Relaxed structures: Ni5Ge3

One point defect at a time was put into Ni5Ge3: Ni vacancy (8-fold site); Ni vacancy (5-fold site); Ni interstitial. The perfect cell has 32 atoms. Its lattice was held, and the atoms relaxed.

A neutral Ni vacancy (8-fold site) in Ni5Ge3 (P63/mcm), 32-atom cell, relaxed in r2SCAN:
{"group": "P312", "cell": {"a": 6.849, "c": 9.668}, "sites": [["Ge", "6l", 0.0065, 0.3846, 0.8811], ["Ge", "6l", 0.3803, 0.0003, 0.3736], ["Ni", "1d", "1/3", "2/3", 0.5], ["Ni", "1e", "2/3", "1/3", 0], ["Ni", "1f", "2/3", "1/3", 0.5], ["Ni", "2h", "1/3", "2/3", 0.2385], ["Ni", "2i", "2/3", "1/3", 0.2496], ["Ni", "6l", 0.001, 0.2721, 0.6256], ["Ni", "6l", 0.2712, 0.0018, 0.129]]}

A neutral Ni vacancy (8-fold site) in Ni5Ge3 (P63/mcm), 32-atom cell, relaxed in PBEsol:
{"group": "P312", "cell": {"a": 6.824, "c": 9.595}, "sites": [["Ge", "6l", 0.0072, 0.388, 0.8817], ["Ge", "6l", 0.3842, 0, 0.3732], ["Ni", "1d", "1/3", "2/3", 0.5], ["Ni", "1e", "2/3", "1/3", 0], ["Ni", "1f", "2/3", "1/3", 0.5], ["Ni", "2h", "1/3", "2/3", 0.2383], ["Ni", "2i", "2/3", "1/3", 0.2494], ["Ni", "6l", 0.0008, 0.2633, 0.6245], ["Ni", "6l", 0.2634, 0.002, 0.1295]]}

A neutral Ni vacancy (5-fold site) in Ni5Ge3 (P63/mcm), 32-atom cell, relaxed in r2SCAN:
{"group": "Amm2", "cell": {"a": 9.668, "b": 11.863, "c": 6.849}, "sites": [["Ge", "2a", 0, 0, 0.6188], ["Ge", "2b", 0.5, 0, 0.623], ["Ge", "4c", 0.2505, 0, 0.3789], ["Ge", "4d", 0, 0.1741, 0.1907], ["Ge", "4e", 0.5, 0.1899, 0.1938], ["Ge", "8f", 0.2483, 0.1904, 0.8099], ["Ni", "2b", 0.5, 0, 0.2741], ["Ni", "4c", 0.2485, 0, 0.7308], ["Ni", "4d", 0, 0.1425, 0.8573], ["Ni", "4e", 0.5, 0.1349, 0.8691], ["Ni", "8f", 0.1245, 0.1636, 0.4968], ["Ni", "8f", 0.2475, 0.1352, 0.1344], ["Ni", "8f", 0.3749, 0.1679, 0.5042]]}

A neutral Ni vacancy (5-fold site) in Ni5Ge3 (P63/mcm), 32-atom cell, relaxed in PBEsol:
{"group": "Amm2", "cell": {"a": 9.595, "b": 11.819, "c": 6.824}, "sites": [["Ge", "2a", 0, 0, 0.3812], ["Ge", "2b", 0.5, 0, 0.3812], ["Ge", "4c", 0.2507, 0, 0.6175], ["Ge", "4d", 0, 0.1919, 0.8048], ["Ge", "4e", 0.5, 0.1713, 0.8089], ["Ge", "8f", 0.2522, 0.1926, 0.1922], ["Ni", "2a", 0, 0, 0.7348], ["Ni", "4c", 0.2498, 0, 0.26], ["Ni", "4d", 0, 0.1306, 0.1272], ["Ni", "4e", 0.5, 0.142, 0.1424], ["Ni", "8f", 0.1251, 0.1676, 0.4965], ["Ni", "8f", 0.2493, 0.131, 0.8701], ["Ni", "8f", 0.3755, 0.1643, 0.502]]}

A neutral Ni interstitial in Ni5Ge3 (P63/mcm), 32-atom cell, relaxed in r2SCAN:
{"group": "P-31m", "cell": {"a": 6.849, "c": 9.668}, "sites": [["Ge", "6k", 0, 0.3531, 0.8768], ["Ge", "6k", 0, 0.3872, 0.377], ["Ni", "1a", 0, 0, 0], ["Ni", "2c", "1/3", "2/3", 0], ["Ni", "2d", "1/3", "2/3", 0.5], ["Ni", "4h", "1/3", "2/3", 0.2512], ["Ni", "6k", 0, 0.2601, 0.6181], ["Ni", "6k", 0, 0.3059, 0.1365]]}

A neutral Ni interstitial in Ni5Ge3 (P63/mcm), 32-atom cell, relaxed in PBEsol:
{"group": "P-31m", "cell": {"a": 6.824, "c": 9.595}, "sites": [["Ge", "6k", 0, 0.3544, 0.8775], ["Ge", "6k", 0, 0.3918, 0.3774], ["Ni", "1a", 0, 0, 0], ["Ni", "2c", "1/3", "2/3", 0], ["Ni", "2d", "1/3", "2/3", 0.5], ["Ni", "4h", "1/3", "2/3", 0.251], ["Ni", "6k", 0, 0.2494, 0.6177], ["Ni", "6k", 0, 0.3034, 0.1387]]}
